Relaxed surfaces of TiP (Fm-3m)

Miller indices refer to the conventional cell with roughly a = 5.1 Å. A slab's termination, or an adsorbate's site, needn't be the most stable one. Unless it was free, the lattice is the bulk crystal's, which may come from another functional.

A (100) slab (6 P and 6 Ti atoms), relaxed in r2SCAN:
12
Lattice="3.5237 0 0 0 3.5237 0 0 0 27.1582" pbc="T T F"
P 1.762 1.762 7.222
Ti 0 0 7.533
Ti 1.762 1.762 9.839
P 0 0 9.861
Ti 0 0 12.304
P 1.762 1.762 12.337
P 0 0 14.822
Ti 1.762 1.762 14.854
Ti 0 0 17.319
P 1.762 1.762 17.297
Ti 1.762 1.762 19.625
P 0 0 19.936
